Relaxed crystal structures

ZrTi4TaN8 (Amm2), relaxed in r2SCAN:
{"group": "Amm2", "cell": {"a": 9.964, "b": 2.931, "c": 9.748}, "sites": [["Zr", "2a", 0, 0, 0.1143], ["Ta", "2b", 0.5, 0, 0.8716], ["Ti", "4c", 0.1789, 0, 0.3672], ["Ti", "4c", 0.3182, 0, 0.6248], ["N", "4c", 0.2518, 0, -0.0051], ["N", "2a", 0, 0, 0.4508], ["N", "2b", 0.5, 0, 0.5236], ["N", "4c", 0.3745, 0, 0.2682], ["N", "4c", 0.135, 0, 0.7242]]}
